Relaxed structures from a DFT study of these cases:
- Mo vacancy in Al8Mo3 (C2/m)
- Al vacancy in Al8Mo3 (C2/m)
- Mo on Al's site in Al8Mo3 (C2/m)
- interstitial Mo in Al8Mo3 (C2/m)
- interstitial Al in Al8Mo3 (C2/m)
- Al on Mo's site in Al8Mo3 (C2/m)

They can include metastable forms and reference structures, such as a clean host or a free molecule. Learned potentials proposed many of the starting structures, and made any amorphous part.

A periodic cell (Al159Mo60), relaxed in r2SCAN:
219
Lattice="-6.4852 9.0841 9.8463 6.4852 9.0841 -9.8463 -11.8624 9.0841 -9.8419" pbc="T T T"
Mo -6.886 18.162 -16.339
Al -5.033 16.351 -15.18
Al -3.027 14.538 -14.353
Al -7.61 16.351 -14.357
Al -7.608 19.975 -14.358
Mo -1.177 12.725 -13.194
Mo -5.757 14.538 -13.195
Mo -5.757 18.164 -13.195
Al -3.874 12.724 -12.572
Al -8.458 14.538 -12.576
Al -3.871 16.351 -12.571
Al -8.458 18.165 -12.576
Al -8.46 21.793 -12.581
Al -1.99 10.906 -11.609
Al -6.574 12.722 -11.609
Al -1.982 14.539 -11.597
Al -6.571 16.351 -11.606
Al -6.574 19.981 -11.609
Al -4.609 10.902 -10.731
Al -9.193 12.718 -10.731
Al -0.02 12.728 -10.72
Al -4.6 14.539 -10.72
Al -9.191 16.351 -10.726
Al -4.6 18.164 -10.72
Al -9.193 19.985 -10.731
Al -9.196 23.613 -10.748
Mo 1.899 10.893 -9.855
Mo -7.27 10.905 -9.84
Mo -2.687 12.72 -9.834
Mo -7.267 14.539 -9.831
Mo -11.858 16.351 -9.841
Mo -2.683 16.351 -9.82
Mo -7.267 18.164 -9.831
Mo -7.27 21.798 -9.84
Al -5.359 9.081 -8.96
Al 3.823 9.07 -8.977
Al -9.943 10.897 -8.963
Al -0.766 10.887 -8.964
Al -5.352 12.718 -8.951
Al -9.943 14.534 -8.954
Al -9.943 18.169 -8.954
Al -5.352 19.984 -8.951
Al -9.943 21.806 -8.963
Al -9.94 25.435 -8.971
Al -0.761 14.543 -8.931
Al -5.342 16.351 -8.934
Al -7.982 9.082 -8.083
Al 1.202 9.077 -8.086
Al -12.566 10.892 -8.088
Al -3.392 10.894 -8.078
Al -7.981 12.716 -8.076
Al 1.21 12.705 -8.079
Al -12.571 14.53 -8.08
Al -3.386 14.542 -8.052
Al -7.979 16.351 -8.072
Al -12.571 18.172 -8.08
Al -3.386 18.16 -8.052
Al -7.981 19.987 -8.076
Al -12.566 21.81 -8.088
Al -7.982 23.621 -8.083
Al -12.559 25.435 -8.087
Al -6.091 7.267 -7.114
Al 3.088 7.267 -7.118
Al -10.674 9.079 -7.119
Al -1.502 9.079 -7.112
Al -6.091 10.894 -7.113
Al 3.092 10.886 -7.125
Al -10.678 12.713 -7.113
Al -1.49 12.692 -7.133
Al -6.085 14.529 -7.103
Al -10.679 16.351 -7.11
Al -6.085 18.173 -7.103
Al -10.678 19.99 -7.113
Al -6.091 21.809 -7.113
Al -10.674 23.623 -7.119
Al -1.416 16.351 -7.002
Mo -8.788 7.267 -6.488
Mo 0.387 7.267 -6.494
Mo -4.203 9.082 -6.487
Mo -8.789 10.898 -6.488
Mo 0.39 10.881 -6.494
Mo -13.371 12.708 -6.49
Mo -4.201 12.711 -6.482
Mo -8.784 14.534 -6.485
Mo 0.4 14.473 -6.499
Mo -13.36 16.351 -6.49
Mo -8.784 18.169 -6.485
Mo -13.371 19.995 -6.49
Mo -4.201 19.992 -6.482
Mo -8.789 21.805 -6.488
Mo -13.371 23.625 -6.493
Mo -4.169 16.351 -6.393
Al -2.349 14.457 -5.351
Al -2.349 18.246 -5.351
Al -6.936 5.455 -5.329
Al 2.24 5.456 -5.337
Al -2.351 7.267 -5.331
Al -6.936 9.08 -5.329
Al 2.24 9.079 -5.337
Al -11.52 10.893 -5.336
Al -2.345 10.894 -5.331
Al -6.945 12.701 -5.328
Al 2.25 12.689 -5.342
Al -11.53 14.53 -5.335
Al -6.959 16.351 -5.326
Al -11.53 18.173 -5.335
Al -6.945 20.002 -5.328
Al -11.52 21.81 -5.336
Al -0.336 5.456 -4.513
Al -4.927 7.267 -4.506
Al -9.512 9.081 -4.507
Al -0.336 9.079 -4.513
Al -4.928 10.893 -4.505
Al -9.52 12.713 -4.508
Al -0.321 12.709 -4.519
Al -14.118 14.544 -4.515
Al -4.949 14.47 -4.501
Al -9.529 16.351 -4.506
Al -14.118 18.159 -4.515
Al -4.949 18.233 -4.501
Al -9.52 19.99 -4.508
Al -14.093 21.812 -4.511
Al -4.928 21.809 -4.505
Mo 1.515 3.645 -3.357
Mo -3.073 5.453 -3.354
Mo 1.518 7.267 -3.355
Mo -3.073 9.081 -3.354
Mo 1.515 10.89 -3.357
Mo -12.244 12.71 -3.354
Mo -3.089 12.715 -3.369
Mo -7.668 14.528 -3.356
Mo 1.541 14.489 -3.359
Mo -12.248 16.351 -3.359
Mo -3.194 16.351 -3.432
Mo -7.668 18.175 -3.356
Mo -12.244 19.992 -3.354
Mo -3.089 19.988 -3.369
Mo -7.66 7.267 -3.344
Mo -7.663 10.894 -3.348
Al -1.144 14.649 -2.883
Al -1.144 18.053 -2.883
Al -1.188 3.635 -2.737
Al -5.771 5.454 -2.721
Al -1.185 7.267 -2.732
Al -5.771 9.081 -2.721
Al -10.359 10.895 -2.726
Al -1.188 10.9 -2.737
Al -5.781 12.702 -2.708
Al -10.367 14.531 -2.731
Al -14.967 16.351 -2.748
Al -5.792 16.351 -2.741
Al -10.367 18.172 -2.731
Al -14.945 19.994 -2.735
Al -5.781 20.001 -2.708
Al 0.689 1.814 -1.782
Al -3.875 3.634 -1.762
Al 0.702 5.452 -1.768
Al -3.881 7.267 -1.757
Al -8.467 9.08 -1.75
Al 0.702 9.082 -1.768
Al -3.875 10.901 -1.762
Al -8.475 12.713 -1.763
Al 0.689 12.72 -1.782
Al -13.072 14.534 -1.776
Al -3.865 14.538 -1.777
Al -8.485 16.351 -1.775
Al 0.725 16.351 -1.815
Al -13.072 18.168 -1.776
Al -3.865 18.165 -1.777
Al -1.905 1.775 -0.928
Al -1.918 5.452 -0.885
Al -6.499 7.267 -0.87
Al -1.918 9.083 -0.885
Al -6.505 10.891 -0.874
Al -11.095 12.717 -0.884
Al -1.905 12.76 -0.928
Al -6.504 14.54 -0.894
Al -11.099 16.351 -0.89
Al -1.912 16.351 -0.939
Al -15.681 18.173 -0.901
Al -6.504 18.163 -0.894
Mo 0.003 3.63 -0.007
Mo -4.584 5.451 0.004
Mo -4.584 9.084 0.004
Mo -9.172 10.899 0.012
Mo 0.003 10.905 -0.007
Mo -4.586 12.726 -0.009
Mo -9.175 14.536 -0.002
Mo 0.006 14.544 -0.011
Mo -13.755 16.351 0.003
Mo -4.591 16.351 -0.014
Mo -9.175 18.166 -0.002
Al -2.662 3.622 0.877
Al -2.673 7.267 0.896
Al -7.246 9.076 0.915
Al -2.662 10.912 0.877
Al -7.251 12.732 0.882
Al -11.844 14.537 0.887
Al -2.662 14.549 0.869
Al -7.258 16.351 0.884
Al -5.291 7.267 1.815
Al -5.275 10.913 1.767
Al -9.877 12.725 1.769
Al -5.284 14.542 1.76
Al -9.879 16.351 1.768
Al -7.975 10.926 2.713
Al -3.393 12.732 2.722
Al -7.987 14.539 2.734
Al -3.403 5.461 2.753
Al -3.403 9.073 2.753
Mo -6.085 9.145 3.347
Mo -6.095 12.737 3.352
Mo -10.689 14.537 3.359
Al -4.42 7.267 4.547
Al -4.236 10.93 4.505
Al -8.831 12.724 4.515
Al -6.806 10.91 5.328
Mo -4.945 9.129 6.487
Mo -6.479 9.075 9.835

A periodic cell (Al160Mo59), relaxed in r2SCAN:
219
Lattice="-6.4852 9.0841 9.8463 6.4852 9.0841 -9.8463 -11.8624 9.0841 -9.8419" pbc="T T T"
Mo -6.914 18.168 -16.319
Al -5.058 16.317 -15.168
Al -3.025 14.532 -14.359
Al -7.627 16.346 -14.352
Al -7.627 19.99 -14.352
Mo -1.174 12.719 -13.2
Mo -5.764 14.532 -13.197
Mo -5.76 18.168 -13.201
Al -3.872 12.719 -12.576
Al -8.467 14.525 -12.571
Al -3.876 16.347 -12.575
Al -8.464 18.168 -12.575
Al -8.467 21.811 -12.571
Al -1.987 10.902 -11.613
Al -6.574 12.713 -11.611
Al -1.985 14.535 -11.613
Al -6.578 16.351 -11.613
Al -6.578 19.986 -11.613
Al -4.604 10.901 -10.733
Al -9.204 12.699 -10.734
Al -0.022 12.717 -10.732
Al -4.608 14.533 -10.73
Al -9.196 16.347 -10.73
Al -4.609 18.168 -10.734
Al -9.196 19.99 -10.73
Al -9.204 23.637 -10.734
Mo -2.689 9.084 -9.844
Mo -7.261 10.901 -9.842
Mo 1.884 10.901 -9.846
Mo -2.689 12.72 -9.844
Mo -7.275 14.533 -9.844
Mo -2.689 16.352 -9.844
Mo -7.277 18.168 -9.844
Mo -7.275 21.803 -9.844
Al -5.355 9.084 -8.953
Al -9.927 10.881 -8.952
Al -0.773 10.901 -8.956
Al -5.355 12.717 -8.956
Al -9.941 14.524 -8.955
Al -0.769 14.533 -8.958
Al -5.359 16.352 -8.957
Al -9.944 18.168 -8.956
Al -5.359 19.984 -8.957
Al -9.941 21.812 -8.955
Al -9.927 25.456 -8.952
Al 3.775 9.084 -8.947
Al -12.553 10.789 -8.159
Al -12.553 25.547 -8.159
Al -8.027 9.084 -8.108
Al 1.189 9.084 -8.067
Al -3.39 10.902 -8.075
Al -7.983 12.716 -8.081
Al 1.197 12.713 -8.077
Al -12.563 14.522 -8.074
Al -3.392 14.535 -8.076
Al -7.98 16.35 -8.077
Al -12.564 18.168 -8.077
Al -3.393 18.168 -8.079
Al -7.98 19.987 -8.077
Al -12.563 21.814 -8.074
Al -7.983 23.62 -8.081
Al -6.09 7.272 -7.113
Al 3.08 7.266 -7.096
Al -1.507 9.084 -7.11
Al -6.09 10.896 -7.113
Al 3.08 10.902 -7.096
Al -10.688 12.699 -7.126
Al -1.505 12.719 -7.112
Al -6.092 14.533 -7.113
Al -10.677 16.347 -7.113
Al -1.502 16.347 -7.114
Al -6.093 18.168 -7.109
Al -10.677 19.99 -7.113
Al -6.092 21.803 -7.113
Al -10.688 23.637 -7.126
Al -10.667 9.084 -7.012
Mo -8.783 7.271 -6.488
Mo 0.376 7.265 -6.484
Mo -4.203 9.084 -6.487
Mo -8.783 10.897 -6.488
Mo 0.376 10.904 -6.484
Mo -13.368 12.693 -6.5
Mo -4.203 12.719 -6.488
Mo -8.789 14.531 -6.489
Mo 0.387 14.532 -6.491
Mo -13.372 16.348 -6.491
Mo -4.201 16.353 -6.486
Mo -8.79 18.168 -6.49
Mo -13.372 19.988 -6.491
Mo -4.201 19.983 -6.486
Mo -8.789 21.805 -6.489
Mo -13.368 23.644 -6.5
Al -6.932 5.448 -5.334
Al 2.23 5.44 -5.325
Al -2.347 7.265 -5.332
Al -6.93 9.084 -5.333
Al 2.232 9.084 -5.332
Al -11.544 10.935 -5.322
Al -2.347 10.904 -5.332
Al -6.932 12.72 -5.334
Al 2.23 12.728 -5.325
Al -11.516 14.525 -5.338
Al -2.352 14.532 -5.33
Al -6.938 16.348 -5.334
Al -11.518 18.168 -5.336
Al -2.35 18.168 -5.348
Al -6.938 19.988 -5.334
Al -11.516 21.811 -5.338
Al -0.347 5.441 -4.504
Al -4.924 7.264 -4.508
Al -9.512 9.084 -4.494
Al -0.345 9.084 -4.506
Al -4.924 10.904 -4.508
Al -9.51 12.72 -4.512
Al -0.347 12.727 -4.504
Al -14.092 14.524 -4.517
Al -4.93 14.532 -4.508
Al -9.516 16.349 -4.51
Al -0.319 16.317 -4.52
Al -14.095 18.168 -4.51
Al -4.932 18.168 -4.509
Al -9.516 19.988 -4.51
Al -14.092 21.812 -4.517
Al -4.93 21.804 -4.508
Mo -3.074 5.447 -3.353
Mo -7.661 7.269 -3.356
Mo 1.51 7.264 -3.351
Mo -3.072 9.084 -3.352
Mo -7.661 10.899 -3.356
Mo 1.51 10.904 -3.351
Mo -12.25 12.72 -3.35
Mo -3.074 12.721 -3.353
Mo -7.659 14.533 -3.353
Mo -12.238 16.349 -3.358
Mo -3.08 16.356 -3.354
Mo -7.659 18.168 -3.355
Mo -12.238 19.988 -3.358
Mo -3.08 19.981 -3.354
Mo 1.505 3.609 -3.342
Mo 1.505 14.56 -3.342
Al -1.196 18.168 -2.83
Al -1.174 3.615 -2.716
Al -5.771 5.449 -2.729
Al -1.185 7.263 -2.729
Al -5.77 9.084 -2.733
Al -10.361 10.905 -2.728
Al -1.185 10.906 -2.729
Al -5.771 12.719 -2.729
Al -10.357 14.533 -2.73
Al -1.174 14.553 -2.716
Al -14.943 16.35 -2.746
Al -5.772 16.356 -2.729
Al -10.355 18.168 -2.732
Al -14.943 19.986 -2.746
Al -5.772 19.98 -2.729
Al -3.88 3.632 -1.761
Al 0.701 5.438 -1.768
Al -3.882 7.265 -1.765
Al -8.469 9.084 -1.763
Al 0.701 9.084 -1.765
Al -3.882 10.903 -1.765
Al -8.47 12.717 -1.766
Al 0.701 12.73 -1.768
Al -13.06 14.54 -1.765
Al -3.88 14.536 -1.761
Al -8.472 16.351 -1.767
Al -13.051 18.168 -1.775
Al 0.691 1.705 -1.683
Al 0.691 16.463 -1.683
Al -3.836 18.168 -1.734
Al -1.936 1.797 -0.89
Al -1.922 5.44 -0.887
Al -6.503 7.268 -0.885
Al -1.919 9.084 -0.886
Al -6.503 10.9 -0.885
Al -11.093 12.719 -0.884
Al -1.922 12.728 -0.887
Al -6.507 14.536 -0.886
Al -11.089 16.351 -0.886
Al -1.936 16.371 -0.89
Al -15.637 18.168 -0.895
Al -6.508 18.168 -0.889
Mo 0 3.611 0
Mo -4.588 5.449 0.002
Mo 0 7.258 0
Mo -4.586 9.084 0.002
Mo -9.174 10.9 0.002
Mo 0 10.91 0
Mo -4.588 12.719 0.002
Mo -9.174 14.532 0.002
Mo 0 14.557 0
Mo -13.746 16.352 0.004
Mo -4.602 16.352 0
Al -2.658 3.615 0.892
Al -2.666 7.263 0.888
Al -7.253 9.084 0.892
Al -2.666 10.906 0.888
Al -7.255 12.719 0.888
Al -11.841 14.536 0.89
Al -2.658 14.553 0.892
Al -7.258 16.351 0.891
Al -5.285 7.266 1.772
Al -5.285 10.902 1.772
Al -9.877 12.717 1.771
Al -5.288 14.54 1.769
Al -9.875 16.351 1.771
Al -3.395 5.441 2.73
Al -3.399 9.084 2.734
Al -7.987 10.905 2.733
Al -3.395 12.727 2.73
Al -7.991 14.533 2.734
Mo -6.102 9.084 3.359
Mo -6.098 12.72 3.355
Mo -10.688 14.533 3.358
Al -4.235 7.262 4.51
Al -4.235 10.906 4.51
Al -8.837 12.72 4.517
Al -6.804 10.935 5.326
Mo -4.948 9.084 6.477

A periodic cell (Al160Mo59), relaxed in r2SCAN:
219
Lattice="-6.4852 9.0841 9.8463 6.4852 9.0841 -9.8463 -11.8624 9.0841 -9.8419" pbc="T T T"
Mo -6.895 18.168 -16.333
Al -5.037 16.351 -15.175
Al -3.028 14.535 -14.353
Al -7.615 16.351 -14.353
Al -7.615 19.983 -14.354
Mo -1.174 12.718 -13.194
Mo -5.759 14.535 -13.196
Mo -5.759 18.167 -13.196
Al -3.871 12.72 -12.576
Al -8.457 14.535 -12.577
Al -3.871 16.351 -12.577
Al -8.457 18.168 -12.577
Al -8.456 21.799 -12.575
Al -1.987 10.901 -11.61
Al -6.571 12.719 -11.61
Al -1.987 14.535 -11.611
Al -6.575 16.351 -11.611
Al -6.571 19.984 -11.61
Al -4.606 10.901 -10.729
Al -9.193 12.716 -10.73
Al -0.02 12.724 -10.728
Al -4.604 14.536 -10.73
Al -9.193 16.351 -10.729
Al -4.604 18.166 -10.73
Al -9.193 19.986 -10.73
Al -9.192 23.624 -10.733
Mo 1.904 10.876 -9.874
Mo -2.694 9.086 -9.84
Mo -7.276 10.9 -9.842
Mo -2.687 12.719 -9.838
Mo -7.272 14.536 -9.835
Mo -2.686 16.351 -9.837
Mo -7.272 18.166 -9.835
Mo -7.276 21.803 -9.842
Al -5.36 9.084 -8.954
Al 3.801 9.09 -8.962
Al -9.946 10.897 -8.957
Al -0.772 10.894 -8.961
Al -5.359 12.717 -8.958
Al -9.948 14.532 -8.956
Al -5.353 16.351 -8.952
Al -9.948 18.17 -8.956
Al -5.359 19.986 -8.958
Al -9.946 21.806 -8.957
Al -9.943 25.435 -8.955
Al -0.773 14.548 -8.947
Al -7.978 9.083 -8.073
Al 1.195 9.082 -8.089
Al -12.565 10.893 -8.08
Al -3.394 10.901 -8.072
Al -7.986 12.715 -8.078
Al 1.197 12.704 -8.091
Al -12.567 14.532 -8.076
Al -3.398 14.54 -8.081
Al -7.991 16.351 -8.079
Al -12.567 18.171 -8.076
Al -3.398 18.163 -8.081
Al -7.987 19.987 -8.078
Al -12.565 21.809 -8.08
Al -7.978 23.62 -8.073
Al -12.569 25.435 -8.069
Al -6.095 7.267 -7.106
Al 3.086 7.267 -7.112
Al -10.681 9.083 -7.105
Al -1.507 9.082 -7.115
Al -6.094 10.9 -7.111
Al 3.081 10.897 -7.112
Al -10.681 12.714 -7.111
Al -1.498 12.712 -7.128
Al -6.109 14.53 -7.124
Al -10.682 16.351 -7.113
Al -6.109 18.173 -7.124
Al -10.681 19.989 -7.111
Al -6.094 21.803 -7.111
Al -10.681 23.62 -7.105
Al -1.51 16.351 -7.045
Mo -8.794 7.267 -6.488
Mo 0.383 7.267 -6.5
Mo -4.207 9.086 -6.486
Mo -8.79 10.902 -6.486
Mo 0.383 10.896 -6.494
Mo -13.378 12.712 -6.492
Mo -4.205 12.732 -6.481
Mo -8.792 14.536 -6.487
Mo 0.39 14.531 -6.488
Mo -13.381 16.351 -6.489
Mo -8.792 18.166 -6.487
Mo -13.378 19.991 -6.492
Mo -4.205 19.97 -6.481
Mo -8.79 21.801 -6.486
Mo -13.381 23.619 -6.487
Mo -4.211 16.351 -6.45
Al -6.933 5.449 -5.329
Al 2.239 5.452 -5.336
Al -2.349 7.267 -5.333
Al -6.933 9.086 -5.329
Al 2.239 9.083 -5.336
Al -11.523 10.898 -5.331
Al -2.346 10.895 -5.332
Al -6.953 12.707 -5.328
Al 2.242 12.714 -5.338
Al -11.521 14.533 -5.334
Al -2.373 14.485 -5.338
Al -6.932 16.351 -5.336
Al -11.521 18.169 -5.334
Al -2.373 18.218 -5.338
Al -6.953 19.995 -5.328
Al -11.523 21.804 -5.331
Al -0.338 5.45 -4.512
Al -4.928 7.267 -4.507
Al -9.513 9.084 -4.506
Al -0.338 9.085 -4.512
Al -4.931 10.906 -4.5
Al -9.521 12.716 -4.505
Al -0.34 12.697 -4.514
Al -14.091 14.525 -4.508
Al -4.961 14.481 -4.536
Al -9.525 16.351 -4.514
Al -0.191 16.351 -4.543
Al -14.091 18.178 -4.508
Al -4.961 18.221 -4.536
Al -9.521 19.986 -4.505
Al -14.1 21.803 -4.508
Al -4.931 21.797 -4.5
Mo 1.519 3.634 -3.356
Mo -3.07 5.447 -3.353
Mo -7.657 7.267 -3.35
Mo 1.517 7.267 -3.357
Mo -3.07 9.087 -3.353
Mo 1.519 10.901 -3.356
Mo -12.244 12.716 -3.352
Mo -7.663 14.535 -3.351
Mo 1.521 14.539 -3.364
Mo -12.243 16.351 -3.352
Mo -7.663 18.168 -3.351
Mo -12.244 19.986 -3.352
Mo -7.659 10.9 -3.348
Mo -3.07 12.719 -3.349
Mo -3.07 19.984 -3.349
Al -1.178 3.634 -2.725
Al -5.77 5.45 -2.729
Al -1.182 7.267 -2.733
Al -5.77 9.085 -2.729
Al -10.356 10.899 -2.729
Al -1.178 10.9 -2.725
Al -5.759 12.719 -2.701
Al -10.361 14.533 -2.727
Al -1.178 14.542 -2.748
Al -14.933 16.351 -2.73
Al -5.871 16.351 -2.722
Al -10.361 18.17 -2.727
Al -1.178 18.16 -2.748
Al -14.941 19.988 -2.729
Al -5.759 19.984 -2.701
Al -3.832 14.664 -1.893
Al -3.832 18.038 -1.893
Al 0.705 1.816 -1.772
Al -3.883 3.633 -1.765
Al 0.704 5.45 -1.77
Al -3.883 7.267 -1.767
Al -8.472 9.083 -1.765
Al 0.704 9.084 -1.77
Al -3.883 10.902 -1.765
Al -8.473 12.718 -1.763
Al 0.705 12.719 -1.772
Al -13.055 14.533 -1.764
Al -8.494 16.351 -1.76
Al 0.674 16.351 -1.791
Al -13.055 18.17 -1.764
Al -1.929 1.799 -0.897
Al -1.917 5.45 -0.886
Al -6.502 7.267 -0.884
Al -1.917 9.085 -0.886
Al -6.505 10.895 -0.882
Al -11.092 12.717 -0.883
Al -1.929 12.735 -0.897
Al -6.495 14.529 -0.887
Al -11.097 16.351 -0.882
Al -15.677 18.163 -0.886
Al -6.495 18.174 -0.887
Al -1.893 16.351 -0.83
Mo 0.002 3.631 -0.003
Mo -4.586 5.451 0.004
Mo 0.001 7.267 0
Mo -4.586 9.084 0.004
Mo -9.172 10.899 0.009
Mo 0.002 10.904 -0.003
Mo -4.581 12.742 -0.028
Mo -9.18 14.533 0.006
Mo -0.006 14.542 -0.012
Mo -13.765 16.351 0.001
Mo -4.592 16.351 -0.035
Mo -0.006 18.16 -0.012
Al -2.667 3.622 0.878
Al -2.668 7.267 0.887
Al -7.258 9.07 0.9
Al -2.667 10.912 0.878
Al -7.257 12.725 0.885
Al -11.845 14.534 0.892
Al -2.684 14.529 0.884
Al -7.266 16.351 0.881
Al -5.282 7.267 1.774
Al -5.288 10.915 1.756
Al -9.88 12.718 1.775
Al -5.29 14.537 1.757
Al -9.882 16.351 1.774
Al -3.399 5.436 2.718
Al -3.399 9.099 2.718
Al -7.983 10.907 2.718
Al -3.405 12.722 2.735
Al -7.993 14.537 2.732
Mo -6.095 9.088 3.358
Mo -6.102 12.722 3.353
Mo -10.692 14.533 3.36
Al -4.18 7.267 4.493
Al -4.244 10.904 4.508
Al -8.831 12.723 4.514
Al -6.825 10.922 5.332
Mo -4.964 9.08 6.483

A periodic cell (Al161Mo59), relaxed in r2SCAN:
220
Lattice="-6.4852 9.0841 9.8463 6.4852 9.0841 -9.8463 -11.8624 9.0841 -9.8419" pbc="T T T"
Mo -6.913 18.168 -16.318
Al -5.049 16.314 -15.155
Al -3.025 14.527 -14.35
Al -7.626 16.352 -14.343
Al -7.626 19.984 -14.343
Mo -1.169 12.717 -13.197
Mo -5.759 14.532 -13.193
Mo -5.758 18.168 -13.205
Al -3.868 12.714 -12.571
Al -8.454 14.54 -12.575
Al -3.871 16.346 -12.57
Al -8.46 18.168 -12.569
Al -8.454 21.796 -12.575
Al -1.983 10.899 -11.611
Al -6.571 12.715 -11.607
Al -1.984 14.533 -11.612
Al -6.572 16.353 -11.61
Al -6.572 19.984 -11.61
Al -4.607 10.9 -10.731
Al -9.198 12.729 -10.743
Al -0.017 12.716 -10.731
Al -4.606 14.532 -10.728
Al -9.193 16.351 -10.729
Al -4.606 18.168 -10.731
Al -9.193 19.985 -10.729
Al -9.198 23.608 -10.743
Mo -2.689 9.084 -9.844
Mo -7.292 10.902 -9.847
Mo 1.915 10.902 -9.841
Mo -2.689 12.717 -9.844
Mo -7.274 14.536 -9.842
Mo -2.689 16.351 -9.844
Mo -7.274 18.168 -9.843
Mo -7.274 21.8 -9.842
Al -5.365 9.084 -8.956
Al -0.77 10.9 -8.958
Al -5.36 12.716 -8.957
Al -9.942 14.534 -8.952
Al -0.771 14.532 -8.96
Al -5.358 16.352 -8.956
Al -9.945 18.168 -8.955
Al -5.358 19.984 -8.956
Al -9.942 21.802 -8.952
Al 3.801 9.084 -8.927
Al -9.938 10.949 -8.948
Al -9.938 25.388 -8.948
Al -7.999 9.084 -8.087
Al 1.186 9.084 -8.074
Al -3.394 10.899 -8.078
Al -7.965 12.727 -8.065
Al 1.193 12.715 -8.082
Al -12.563 14.545 -8.064
Al -3.393 14.533 -8.077
Al -7.979 16.353 -8.075
Al -12.564 18.168 -8.074
Al -3.394 18.168 -8.078
Al -7.979 19.983 -8.075
Al -12.563 21.792 -8.064
Al -7.965 23.61 -8.065
Al -12.564 10.93 -8.031
Al -12.564 25.406 -8.031
Al -6.098 7.272 -7.11
Al 3.077 7.26 -7.098
Al -1.508 9.084 -7.114
Al -6.098 10.896 -7.11
Al 3.077 10.909 -7.098
Al -10.684 12.741 -7.092
Al -1.509 12.714 -7.117
Al -6.091 14.538 -7.11
Al -1.506 16.346 -7.119
Al -10.678 16.355 -7.107
Al -6.091 18.168 -7.107
Al -10.678 19.982 -7.107
Al -6.091 21.798 -7.11
Al -10.684 23.596 -7.092
Al -10.695 9.084 -7.031
Mo -8.809 7.269 -6.497
Mo 0.378 7.267 -6.49
Mo -4.211 9.084 -6.492
Mo -8.809 10.899 -6.497
Mo 0.378 10.902 -6.49
Mo -13.386 12.732 -6.467
Mo -4.208 12.717 -6.491
Mo -8.788 14.539 -6.483
Mo 0.382 14.532 -6.495
Mo -13.38 16.354 -6.484
Mo -4.199 16.351 -6.481
Mo -8.788 18.168 -6.486
Mo -13.38 19.982 -6.484
Mo -4.199 19.985 -6.481
Mo -8.788 21.798 -6.483
Mo -13.386 23.605 -6.467
Al -6.934 5.444 -5.333
Al 2.239 5.447 -5.335
Al -2.352 7.27 -5.336
Al -6.939 9.084 -5.333
Al 2.237 9.084 -5.335
Al -11.534 10.938 -5.309
Al -2.352 10.898 -5.336
Al -6.934 12.724 -5.333
Al 2.239 12.721 -5.335
Al -11.522 14.548 -5.321
Al -2.352 14.527 -5.338
Al -6.933 16.352 -5.331
Al -11.522 18.168 -5.33
Al -2.342 18.168 -5.345
Al -6.933 19.984 -5.331
Al -11.522 21.788 -5.321
Al -0.34 5.464 -4.521
Al -4.929 7.268 -4.511
Al -9.521 9.084 -4.497
Al -0.341 9.084 -4.512
Al -4.929 10.9 -4.511
Al -9.51 12.725 -4.504
Al -0.34 12.704 -4.521
Al -14.102 14.531 -4.507
Al -4.929 14.528 -4.509
Al -0.328 16.314 -4.533
Al -9.511 16.354 -4.506
Al -14.099 18.168 -4.507
Al -4.923 18.168 -4.509
Al -9.511 19.982 -4.506
Al -14.102 21.805 -4.507
Al -4.929 21.808 -4.509
Mo 1.523 3.648 -3.375
Mo -3.074 5.455 -3.359
Mo -7.663 7.267 -3.361
Mo 1.518 7.27 -3.358
Mo -3.074 9.084 -3.356
Mo -7.663 10.901 -3.361
Mo 1.518 10.898 -3.358
Mo -3.074 12.713 -3.359
Mo -7.654 14.535 -3.351
Mo 1.523 14.521 -3.375
Mo -12.241 16.351 -3.351
Mo -7.651 18.168 -3.35
Mo -12.241 19.986 -3.352
Mo -12.245 12.72 -3.347
Mo -3.053 16.353 -3.345
Mo -3.053 19.983 -3.345
Al -1.168 18.168 -2.81
Al -1.178 3.656 -2.75
Al -5.771 5.454 -2.731
Al -1.185 7.27 -2.735
Al -5.772 9.084 -2.735
Al -10.356 10.906 -2.723
Al -1.185 10.898 -2.735
Al -5.771 12.714 -2.731
Al -10.354 14.538 -2.725
Al -1.178 14.512 -2.75
Al -14.94 16.344 -2.743
Al -5.764 16.356 -2.732
Al -10.355 18.168 -2.728
Al -14.94 19.993 -2.743
Al -5.764 19.981 -2.732
Al 0.702 1.846 -1.811
Al -3.897 3.643 -1.777
Al 0.701 5.461 -1.778
Al -3.884 7.269 -1.767
Al -8.468 9.084 -1.764
Al 0.701 9.084 -1.768
Al -3.884 10.899 -1.767
Al -8.47 12.719 -1.765
Al 0.701 12.708 -1.778
Al -13.056 14.537 -1.76
Al -3.897 14.526 -1.777
Al 0.702 16.322 -1.811
Al -8.468 16.353 -1.764
Al -13.048 18.168 -1.768
Al -3.864 18.168 -1.755
Al -1.924 1.865 -0.894
Al -1.921 5.45 -0.89
Al -6.504 7.268 -0.886
Al -1.917 9.084 -0.887
Al -6.504 10.9 -0.886
Al -11.091 12.72 -0.882
Al -1.921 12.718 -0.89
Al -6.502 14.536 -0.885
Al -1.924 16.304 -0.894
Al -11.092 16.352 -0.884
Al -15.664 18.168 -0.915
Al -6.497 18.168 -0.886
Al 0 0 0
Mo 0 3.653 0
Mo -4.588 5.452 0
Mo 0 7.264 0
Mo -4.589 9.084 0.001
Mo -9.174 10.902 0.002
Mo 0 10.904 0
Mo -4.588 12.716 0
Mo -9.174 14.536 0.002
Mo 0 14.516 0
Mo -13.777 16.351 -0.001
Mo -4.57 16.351 0.005
Al -2.665 3.644 0.902
Al -2.669 7.267 0.887
Al -7.257 9.084 0.889
Al -2.669 10.901 0.887
Al -7.257 12.72 0.886
Al -11.845 14.536 0.889
Al -2.665 14.524 0.902
Al -7.255 16.352 0.889
Al -5.291 7.269 1.768
Al -5.291 10.9 1.768
Al -9.878 12.719 1.77
Al -5.292 14.537 1.765
Al -9.879 16.353 1.769
Al -3.408 5.456 2.733
Al -3.403 9.084 2.727
Al -7.992 10.906 2.728
Al -3.408 12.712 2.733
Al -7.994 14.538 2.729
Mo -6.105 9.084 3.363
Mo -6.103 12.72 3.351
Mo -10.694 14.535 3.356
Al -4.237 7.268 4.501
Al -4.237 10.9 4.501
Al -8.837 12.725 4.508
Al -6.814 10.938 5.313
Mo -4.949 9.084 6.476
